Relaxed crystal structures

Tl2SeCl2F4 (I4/mmm), relaxed in r2SCAN+rVV10:
{"group": "I4/mmm", "cell": {"a": 6.802, "c": 9.257}, "sites": [["Tl", "4d", 0, 0.5, 0.25], ["Se", "2a", 0, 0, 0], ["Cl", "4e", 0, 0, 0.2679], ["F", "8i", 0.2822, 0, 0]]}

TlBr3 (I4132), relaxed in r2SCAN+rVV10:
{"group": "I4_132", "cell": {"a": 11.123}, "sites": [["Tl", "8a", 0.125, 0.125, 0.125], ["Br", "24g", 0.125, 0.1237, 0.3737]]}

Tl2TeCl6 (Fd-3m), relaxed in r2SCAN+rVV10:
{"group": "Fd-3m", "origin": 2, "cell": {"a": 18.231}, "sites": [["Tl", "16c", 0, 0, 0], ["Te", "8a", 0.125, 0.125, 0.125], ["Cl", "48f", 0.2655, 0.125, 0.125]]}

Tl3La2Br15 (R32), relaxed in r2SCAN+rVV10:
{"group": "R32", "cell": {"a": 13.484, "c": 23.442}, "sites": [["La", "6c", 0, 0, 0.0882], ["Tl", "9e", 0.5394, 0, 0.5], ["Br", "9d", 0.1603, 0, 0], ["Br", "18f", 0.2404, 0.2567, 0.0847], ["Br", "18f", 0.16, 0.9996, 0.1864]]}

Tl3Ac2Br15 (R32), relaxed in r2SCAN+rVV10:
{"group": "R32", "cell": {"a": 13.632, "c": 23.631}, "sites": [["Ac", "6c", 0, 0, 0.0907], ["Tl", "9e", 0.5387, 0, 0.5], ["Br", "9d", 0.1631, 0, 0], ["Br", "18f", 0.2369, 0.2555, 0.0873], ["Br", "18f", 0.1635, 1.0044, 0.1923]]}

Tl3La2Br15 (R32), relaxed in r2SCAN:
{"group": "R32", "cell": {"a": 13.689, "c": 23.735}, "sites": [["La", "6c", 0, 0, 0.0877], ["Tl", "9e", 0.5396, 0, 0.5], ["Br", "9d", 0.1573, 0, 0], ["Br", "18f", 0.2401, 0.2549, 0.0857], ["Br", "18f", 0.1605, 1.0027, 0.1849]]}

Tl3La2Cl15 (R32), relaxed in r2SCAN+rVV10:
{"group": "R32", "cell": {"a": 12.834, "c": 22.738}, "sites": [["La", "6c", 0, 0, 0.087], ["Tl", "9e", 0.5375, 0, 0.5], ["Cl", "9d", 0.1567, 0, 0], ["Cl", "18f", 0.2415, 0.252, 0.0859], ["Cl", "18f", 0.1597, 0.9987, 0.183]]}

TlLaBr6 (F222), relaxed in r2SCAN+rVV10:
{"group": "F222", "cell": {"a": 17.047, "b": 16.295, "c": 11.398}, "sites": [["Tl", "8f", 0, 0.1207, 0], ["La", "8j", 0.3787, 0.25, 0.25], ["Br", "8e", 0.1141, 0, 0], ["Br", "8i", 0.25, 0.1292, 0.25], ["Br", "16k", 0.0007, 0.1205, 0.2432], ["Br", "16k", 0.1152, 0.2413, -0.0087]]}

TlGdBr6 (F222), relaxed in r2SCAN+rVV10:
{"group": "F222", "cell": {"a": 16.252, "b": 15.948, "c": 11.277}, "sites": [["Tl", "8f", 0, 0.1232, 0], ["Gd", "8j", 0.3769, 0.25, 0.25], ["Br", "8e", 0.1197, 0, 0], ["Br", "8i", 0.25, 0.1288, 0.25], ["Br", "16k", 0.0009, 0.1238, 0.2457], ["Br", "16k", 0.1204, 0.2468, -0.0011]]}

Tl3La2Br12Cl3 (R32), relaxed in r2SCAN+rVV10:
{"group": "R32", "cell": {"a": 13.412, "c": 23.164}, "sites": [["La", "6c", 0, 0, 0.0858], ["Tl", "9e", 0.5353, 0, 0.5], ["Cl", "9d", 0.1492, 0, 0], ["Br", "18f", 0.2459, 0.256, 0.0823], ["Br", "18f", 0.1588, 0.9946, 0.1854]]}

TlBr3 (I4132), relaxed in r2SCAN:
{"group": "I4_132", "cell": {"a": 11.341}, "sites": [["Tl", "8a", 0.125, 0.125, 0.125], ["Br", "24g", 0.125, 0.1199, 0.3699]]}
